Relaxed structures: amorphous As50Se25Te25

A learned potential made each cell by melting and quenching, and DFT then relaxed it at 0 K.

A cell of the glass, with its volume free (As50Se25Te25), relaxed in r2SCAN+rVV10:
100
Lattice="14.5447 0 0 0 14.5447 0 0 0 14.5447" pbc="T T T"
Te 9.98 11.442 0.093
As 8.96 7.408 0.202
Se 11.132 6.446 0.618
As 2.622 6.892 0.615
Te 9.688 0.965 0.656
Te 2.831 0.014 0.836
As 12.543 11.367 0.798
Se 6.62 13.107 0.773
As 6.236 2.351 0.871
As 1.621 4.615 0.913
Se 6.698 9.626 1.15
Te 13.535 2.294 1.371
As 3.81 2.417 1.414
Se 13.07 13.589 1.636
Te 8.099 5.363 1.747
As 9.055 9.475 1.754
As 8.196 14.033 2.295
Se 3.579 11.099 2.448
As 5.846 6.449 2.557
As 14.283 7.601 2.807
As 6.503 1.124 3.016
As 2.22 7.469 3.063
As 5.899 10.946 3.085
As 3.646 13.447 3.08
Te 14.294 10.14 3.524
Te 10.372 2.223 3.572
As 7.352 7.951 3.847
Te 1.543 1.544 4.208
As 7.817 2.849 4.212
Se 13.168 4.635 4.21
Te 2.396 5.103 4.226
As 1.44 13.437 4.222
Se 11.237 7.938 4.439
Te 5.165 4.948 4.598
As 10.022 5.839 4.693
Se 5.602 9.248 4.837
As 13.376 6.922 5.006
As 11.656 12.705 5.034
Se 8.151 11.589 5.387
Te 1.686 10.162 5.483
As 9.441 13.602 5.665
Se 7.978 6.649 5.756
As 12.946 0.026 6.048
As 11.107 1.763 6.051
Se 4.328 12.308 6.303
Te 7.181 1.596 6.41
As 12.617 3.75 6.414
As 2.881 1.359 6.465
Se 12.03 11.016 6.647
As 2.218 13.475 6.626
Se 10.799 5.241 6.928
As 1.492 7.066 7.16
Se 0.585 9.258 7.635
Se 3.811 7.504 7.731
As 7.817 11.467 7.818
Te 0.832 2.094 7.931
Te 7.761 3.761 8.225
As 9.376 13.363 8.153
Te 5.818 13.242 8.262
As 3.867 3.785 8.446
Se 12.788 14.113 8.416
As 11.452 12.134 8.661
Te 0.21 5.839 9.199
Te 9.586 7.58 9.154
As 4.464 5.981 9.45
As 5.761 2.649 9.572
Se 1.242 11.812 9.574
Se 11.461 3.777 9.676
As 2.209 2.809 10.039
As 7.473 5.533 10.536
Te 13.724 8.083 10.481
Te 7.281 8.177 10.646
Te 3.334 0.466 10.767
Se 8.339 11.278 10.828
As 4.207 10.188 10.896
As 6.883 13.005 10.969
As 1.033 13.685 11.117
As 9.699 3.067 11.206
As 10.871 6.548 11.231
Te 2.747 6.612 11.31
Se 14.043 1.774 11.409
As 1.747 10.244 11.357
Se 5.878 3.982 11.586
As 12.99 3.965 11.562
As 9.062 5.221 12.329
Se 10.583 8.686 12.382
As 12.132 0.664 12.485
Te 4.838 12.162 12.457
Te 4.682 8.208 12.59
Te 8.269 0.503 12.788
Te 13.358 11.509 12.828
As 14.092 7.124 12.946
As 1.416 12.093 13.033
As 11.304 2.909 13.123
As 5.907 0.432 13.938
Se 3.141 3.539 13.933
As 12.225 8.337 14.091
As 13.881 0.292 14.243
Se 1.054 8.525 14.25
Se 13.962 4.425 14.514

A cell of the glass, with its volume free (As50Se25Te25), relaxed in r2SCAN+rVV10:
100
Lattice="14.4984 0 0 0 14.4984 0 0 0 14.4984" pbc="T T T"
Te 4.686 9.158 0.199
As 14.358 5.225 0.329
As 10.758 5.191 0.819
As 0.362 12.829 1.184
As 10.064 13.041 1.321
Te 7.206 0.912 1.517
Te 3.927 3.075 1.509
Se 14.074 10.596 1.527
Te 11.87 0.378 1.65
Te 3.786 11.291 1.726
As 2.071 1.211 1.881
As 10.716 10.712 2.076
Te 1.184 6.437 2.237
As 8.92 4.506 2.34
Se 4.822 6.525 2.368
As 8.559 6.938 2.636
Te 12.605 3.847 3.132
As 12.118 7.751 3.106
As 7.291 11.736 3.119
As 8.592 13.85 3.094
As 12.708 11.454 3.347
As 3.797 4.647 3.586
As 3.327 14.349 3.597
As 13.735 6.08 3.939
Se 9.194 10.449 3.938
As 6.511 6.828 4.092
As 10.339 4.456 4.419
As 10.24 6.965 4.493
Te 1.382 12.854 4.523
Te 6.239 4.296 4.692
Te 0.849 2.617 4.761
Te 12.789 9.478 5.039
Se 3.908 9.937 5.302
Se 6.605 12.436 5.324
As 11.77 1.063 5.408
Te 3.406 1.718 5.498
Se 1.639 7.544 5.547
Te 8.385 1.722 5.605
As 10.714 13.316 5.608
Te 14.28 0.181 6.058
As 6.119 10.237 6.174
As 3.82 7.74 6.455
As 1.036 5.585 6.867
Se 8.109 5.677 6.982
Te 12.661 12.342 7.073
Se 13.126 6.288 7.194
Se 9.211 9.148 7.276
As 3.767 12.796 7.294
As 9.231 14.426 7.351
Te 3.715 4.566 7.525
As 10.159 6.999 7.711
As 8.41 3.392 7.752
As 11.35 1.16 7.889
Se 10.767 3.486 8.137
Se 1.703 11.881 8.109
Te 5.539 11.275 8.541
Se 0.617 2.778 8.56
Te 5.787 1.268 8.746
As 2.776 8.397 8.673
Se 13.761 9.449 8.932
As 3.451 0.071 9.005
As 5.588 5.185 9.208
As 1.527 6.329 9.173
As 13.587 7.061 9.394
As 8.491 9.283 9.605
As 13.982 0.919 9.713
Te 4.941 7.699 10.007
Se 9.981 7.458 10.14
As 9.934 11.16 10.421
As 2.239 11.415 10.423
As 2.075 3.037 10.463
Se 8.023 12.536 10.879
Se 3.884 13.108 10.937
As 8.225 3.956 11.137
Se 12.324 1.866 11.239
As 13.323 9.931 11.228
As 6.354 0.868 11.282
Se 8.652 1.596 11.274
As 4.281 5.351 11.287
Te 14.364 12.349 11.255
As 1.167 0.936 11.569
As 0.344 4.4 11.572
As 10.388 4.825 12.095
Se 5.2 2.676 12.48
Te 0.676 8.507 12.499
Te 10.241 9.865 12.727
Te 6.054 10.473 12.679
Se 6.039 6.158 12.755
As 14.061 2.358 12.864
As 7.079 4.046 13.322
As 8.743 13.088 13.271
Se 1.777 5.085 13.402
Se 9.257 6.305 13.713
Te 13.018 7.205 13.707
Se 10.825 3.217 13.876
Te 13.192 13.793 13.89
As 8.243 10.803 14.088
Se 6.563 13.742 14.212
As 2.353 12.36 14.283
Se 3.107 0.144 14.388

A cell of the glass, with its volume free (As50Se25Te25), relaxed in r2SCAN+rVV10:
100
Lattice="14.4316 0 0 0 14.4316 0 0 0 14.4316" pbc="T T T"
As 12.236 0.772 0.004
As 11.936 5.811 0.393
Te 9.403 12.714 0.394
Se 3.474 8.26 0.767
Se 7.485 3.587 0.919
As 12.066 12.899 0.884
Te 0.383 3.085 1.349
As 5.096 3.257 1.257
As 4.239 10.487 1.366
As 10.058 6.995 1.468
As 13.914 8.241 1.528
Te 6.955 10.279 1.828
Te 0.829 13.459 1.803
Te 11.456 9.198 1.881
Se 0.498 10.255 2.221
Se 4.634 13.91 2.371
Se 6.175 7.086 2.647
Te 12.294 5.017 2.905
Te 4.417 5.217 2.921
Se 10.97 1.479 2.971
As 2.336 2.576 3.047
Se 7.523 0.907 3.142
As 11.483 13.534 3.233
As 2.539 0.084 3.426
As 13.512 7.251 3.758
Te 3.306 10.044 3.765
As 13.87 13.6 4.045
As 7.099 11.589 4.12
Se 9.067 8.381 4.228
Se 1.283 6.459 4.271
As 5.751 14.421 4.466
As 9.24 1.574 4.731
Te 13.882 11.089 4.812
Se 4.691 2.272 4.908
Te 9.061 4.225 4.868
As 6.846 7.613 4.9
As 9.284 10.666 4.933
Se 1.082 2.476 5.135
As 5.647 9.914 5.062
As 2.999 2.067 6.634
As 0.821 7.087 6.55
Te 11.498 14.388 6.692
Se 2.635 8.713 6.797
Te 5.298 5.282 6.936
As 11.479 9.014 6.996
Se 11.054 6.615 7.056
As 9.054 13.38 7.142
Te 3.31 13.878 7.086
Te 6.944 1.879 7.214
As 7.814 4.356 7.225
Se 5.332 10.613 7.195
As 9.059 9.736 7.255
Te 13.243 12.379 7.392
As 13.056 3.103 7.467
Se 1.906 5.259 7.68
Se 10.906 3.557 8.527
As 5.646 7.485 8.618
Se 9.475 11.646 8.693
As 8.477 0.583 8.926
As 14.308 4.796 8.88
As 3.227 8.124 9.053
As 1.348 11.53 9.187
As 1.793 14.012 9.21
As 13.503 1.423 9.333
As 11.497 6.525 9.431
Se 14.294 8.5 9.437
As 11.878 9.075 9.439
As 6.41 13.74 9.527
As 5.02 1.316 10.136
Te 3.633 10.608 10.061
Te 5.373 5.394 10.177
As 0.716 3.024 10.376
Se 9.238 6.293 10.376
As 9.207 8.664 10.497
As 11.536 2.394 10.573
Te 6.751 9.585 10.67
Se 3.308 14.362 11.111
As 14.174 11.384 11.156
Se 11.343 13.344 11.535
Se 7.942 2.799 11.597
As 13.996 7.861 11.778
As 7.293 13.739 11.845
Te 13.188 3.926 11.973
As 13.285 0.258 12.207
As 6.137 1.446 12.402
Te 1.47 6.216 12.606
As 8.967 11.22 12.625
Se 0.571 13.071 12.653
Te 5.506 6.523 12.796
As 3.37 8.088 12.771
As 10.213 9.065 12.776
Se 0.577 9.812 12.755
As 10.101 0.305 13.09
Te 5.438 12.457 13.161
As 8.033 4.628 13.259
As 6.803 10.236 13.29
Te 3.854 3.874 13.399
Te 1.982 1.757 13.933
Te 10.533 3.814 13.85
Se 8.688 7.708 14.003

A cell of the glass, with its volume free (As50Se25Te25), relaxed in r2SCAN+rVV10:
100
Lattice="14.4765 0 0 0 14.4765 0 0 0 14.4765" pbc="T T T"
Te 3.914 9.819 0.037
Te 6.881 12.944 0.08
Se 8.55 7.929 0.206
As 13.004 2.341 0.48
As 10.79 7.172 0.454
Se 6.576 1.974 0.814
Te 12.426 13.529 1.54
As 11.022 1.268 1.563
Se 1.681 13.879 1.691
As 3.746 0.607 1.885
As 2.234 2.616 1.871
As 11.152 9.126 1.878
As 14.372 6.776 1.961
As 10.542 5.186 2.092
Te 4.087 6.279 2.082
Se 0.095 10.435 2.107
Te 7.956 5.186 2.476
As 7.739 7.764 2.471
As 2.032 7.983 2.543
Te 4.381 10.221 2.739
Se 8.201 11.346 2.947
As 0.61 1.134 3.052
As 5.944 12.278 3.089
As 9.452 13.46 3.149
As 13.219 8.637 3.154
As 9.749 8.522 3.823
As 14.365 12.121 3.827
Se 7.534 0.27 3.94
Se 11.227 2.009 3.857
Te 2.64 3.878 4.196
Se 4.077 0.354 4.301
Te 14.337 4.145 4.38
Te 11.101 6.343 4.356
As 5.908 3.367 4.675
Se 2.362 7.615 4.931
As 12.394 0.195 4.972
As 8.158 2.388 4.956
As 2.081 1.276 5.17
Te 12.289 11.11 5.153
As 1.765 11.331 5.232
Se 5.388 11.772 5.421
As 10.525 13.063 5.382
As 6.448 9.634 5.684
Te 6.88 5.447 5.972
Te 0.744 9.108 6.239
As 11.797 3.419 6.809
As 5.217 2.34 6.867
Se 4.657 8.707 7.045
Te 1.111 13.217 6.97
As 14.123 4.246 7.073
Se 12.367 1.108 7.225
As 7.607 1.921 7.418
Se 13.394 6.463 7.352
Te 7.551 13.808 7.608
Te 3.15 5.453 7.742
Se 11.407 9.113 7.675
Se 7.759 10.09 7.714
As 3.571 13.034 7.983
As 5.592 4.494 8.067
As 9.957 7.238 8.125
As 1.823 1.974 8.741
Se 11.552 12.673 8.755
Se 10.956 3.769 9.033
As 5.854 9.348 9.04
As 2.709 11.06 9.214
As 10.624 10.575 9.451
Te 3.9 0.603 9.627
As 11.59 6.044 9.563
Te 9.472 13.96 9.624
Se 6.579 7.155 9.742
As 2.626 4.063 9.9
Te 0.326 5.25 10.265
As 8.833 7.944 10.252
Te 0.006 9.448 10.285
As 0.735 11.988 10.418
Te 0.056 1.233 10.541
As 12.052 9.447 11.248
As 5.833 12.201 11.241
Se 9.695 6.033 11.343
Te 6.177 3.309 11.455
As 3.738 10.894 11.458
As 7.246 0.991 11.751
Se 9.167 10.883 12.105
Te 11.062 14.454 12.446
Se 1.52 2.101 12.454
Se 2.078 12.33 12.453
Se 3.565 6.367 12.587
As 0.298 4.195 12.668
As 5.366 14.151 12.738
Te 11.798 3.687 13.044
Se 12.583 10.993 13.025
As 6.892 10.793 13.051
Se 9.292 3.588 13.744
As 10.505 12.068 13.681
As 13.359 0.149 13.795
As 8.524 1.326 13.929
Te 0.125 7.638 13.95
Te 5.143 3.728 14.018
As 1.794 5.616 14.043
As 4.989 7.366 14.325

A cell of the glass, with its volume free (As50Se25Te25), relaxed in r2SCAN+rVV10:
100
Lattice="14.452 0 0 0 14.452 0 0 0 14.452" pbc="T T T"
Se 10.932 2.672 0.05
As 10.75 5.142 0.054
Se 0.017 10.845 0.193
Te 5.2 13.781 0.153
Se 7.483 3.049 0.284
Te 9.83 8.82 0.478
Se 3.888 8.359 0.65
Te 13.121 5.576 1.03
As 1.659 7.508 1.023
As 7.338 8.154 1.112
Se 13.154 13.868 1.078
As 12.412 11.679 1.201
As 7.343 1.294 1.979
As 12.393 2.372 1.975
As 5.002 11.918 1.993
Te 2.092 5.126 2.105
As 8.008 6.003 2.218
Te 1.759 13.511 2.342
As 5.642 5.272 2.373
Te 7.583 12.005 2.485
As 10.658 0.724 2.65
Se 5.203 1.822 2.945
Se 1.53 8.832 3.035
As 9.967 9.754 2.958
Te 11.656 4.624 3.224
As 7.519 9.487 3.279
As 13.606 8.723 3.367
As 8.922 2.23 3.712
Se 4.984 7.093 3.79
As 3.988 13.298 3.784
As 10.55 7.513 3.882
As 5.888 3.695 4.307
As 2.877 6.114 4.428
Te 13.434 11.13 4.43
Se 8.362 6.744 4.521
As 14.275 14.424 4.806
Te 11.596 14.301 5.031
Se 14.435 2.374 5.082
Te 2.927 11.245 5.074
Te 8.146 0.325 5.394
Se 3.741 4.03 5.361
As 13.568 7.501 5.538
As 12.129 2.714 5.823
As 11.291 8.187 6.156
As 11.546 10.651 6.198
As 6.111 11.397 6.83
Te 4.246 8.171 6.89
As 0.476 9.092 6.884
Te 8.934 4.083 6.957
As 2.5 12.916 7.037
Te 8.216 9.692 7.08
As 14.396 13.305 7.093
As 7.324 1.985 7.295
Te 12.657 5.066 7.346
As 0.951 5.277 7.456
As 6.211 6.459 7.482
As 11.926 1.317 7.859
Se 6.866 13.237 8.076
As 14.391 1.046 8.237
Te 13.025 10.159 8.334
As 1.26 7.481 8.625
As 4.84 10.159 8.651
Se 2.682 11.225 8.813
Te 3.568 0.8 8.963
As 7.392 8.076 8.975
Se 5.506 4.96 9.246
Se 8.549 1.382 9.304
Se 9.518 6.973 9.347
Se 1.252 4.021 9.405
As 9.264 3.67 9.536
Te 12.057 3.39 9.601
Te 13.588 7.221 10.183
Se 11.654 13.653 10.27
As 13.787 0.373 10.586
Te 6.143 12.139 10.638
As 3.924 2.713 10.781
Te 8.675 11.022 10.764
Se 0.672 12.85 10.836
As 2.796 13.947 11.191
As 1.041 5.69 11.323
As 5.689 6.305 11.289
As 1.801 1.728 11.627
As 9.325 7.128 11.784
Se 12.092 10.192 11.826
Te 1.662 9.178 11.943
Se 5.629 1.557 12.058
Se 11.249 5.691 12.157
Se 7.695 5.428 12.314
Te 5.503 9.891 12.47
As 11.421 14.176 12.624
Se 14.389 4.4 12.885
Te 4.156 5.047 13.037
Se 9.041 14.193 13.07
As 13.813 9.021 13.254
As 8.753 11.777 13.315
As 11.248 11.773 13.364
As 3.26 10.287 13.756
As 5.146 2.764 14.094
Te 1.745 1.777 14.222
As 2.575 13.745 14.285

A cell of the glass, with its volume free (As50Se25Te25), relaxed in r2SCAN+rVV10:
100
Lattice="14.4611 0 0 0 14.4611 0 0 0 14.4611" pbc="T T T"
Se 5.326 0.425 0.004
As 6.615 4.891 0.011
As 11.086 11.054 0.049
As 4.136 2.451 0.527
As 11.131 0.509 0.861
Te 0.058 11.465 1.221
Te 2.081 8.495 1.257
Te 12.644 9.354 1.327
As 3.467 6.222 1.42
As 14.428 3.572 1.486
Te 9.811 3.955 1.548
As 9.093 1.484 1.923
Se 5.82 3.537 1.874
As 4.405 12.09 2.043
As 8.188 7.115 2.061
Se 6.088 8.311 2.144
Te 6.992 11.95 2.114
Te 10.581 12.7 2.077
Te 13.285 1.284 2.312
Te 13.147 5.675 2.449
Se 3.47 9.813 3.129
As 1.691 3.285 3.373
Te 9.673 8.92 3.387
Se 2.407 5.579 3.493
As 6.273 0.781 3.941
Se 7.464 5.794 3.957
As 1.164 10.258 4.096
Te 9.894 1.16 4.391
As 12.612 4.036 4.372
As 5.963 7.625 4.449
As 7.271 13.033 4.512
Se 1.546 12.533 4.896
As 4.198 0.089 5.205
As 0.415 3.959 5.42
Te 7.773 9.383 5.376
Se 5.137 12.301 5.418
As 12.467 13.342 5.418
Se 7.719 1.991 5.481
As 10.901 5.361 5.515
Se 10.852 11.459 5.506
Se 1.271 8.999 6.133
Te 14.459 1.485 6.172
Se 13.639 10.119 6.16
As 4.506 4.258 6.323
Te 11.613 7.702 6.4
As 14.404 12.407 6.71
Se 6.628 4.912 7.217
Se 3.115 6.053 7.318
As 4.957 0.609 7.499
Te 11.177 14.365 7.49
Te 10.39 3.849 7.571
As 9.906 12.063 7.646
Se 3.669 2.642 7.929
Se 5.877 8.643 8
As 3.32 11.268 7.996
As 13.921 5.332 8.454
As 12.787 7.496 8.721
Te 2.981 13.781 8.734
Te 14.264 1.82 8.925
As 4.327 7.102 9.089
As 8.869 7.332 9.072
Se 11.516 10.85 9.064
As 5.512 10.739 9.16
Te 8.769 1.359 9.323
As 12.329 3.676 9.339
Se 1.517 10.472 9.329
As 5.741 5.055 9.434
As 11.001 6.692 10.24
Se 7.792 5.66 10.493
As 12.218 12.633 10.514
As 0.515 5.228 10.725
As 8.665 9.245 10.706
Se 5.892 0.126 10.795
As 6.945 2.239 11.093
Te 1.24 7.728 11.33
Te 4.829 9.676 11.434
As 10.241 1.169 11.51
Te 1.432 12.116 11.537
As 10.948 8.751 11.613
Se 2.822 1.695 11.833
As 13.522 11.065 11.975
Te 10.021 13.039 11.971
Te 13.522 1.513 12.171
As 13.119 5.892 12.239
Se 3.715 5.459 12.37
As 4.109 14.214 12.441
As 7.568 8.023 12.592
As 5.113 3.584 12.985
As 6.05 11.446 12.987
As 8.312 1.592 13.098
Te 12.273 3.659 13.351
As 8.756 4.012 13.58
As 1.23 1.493 13.697
As 0.508 6.865 13.69
Te 9.973 7.387 13.674
As 12.971 12.56 13.883
Se 7.735 10.018 13.974
As 2.106 4.999 14.12
Se 1.563 13.633 14.069
Se 4.058 11.181 14.339
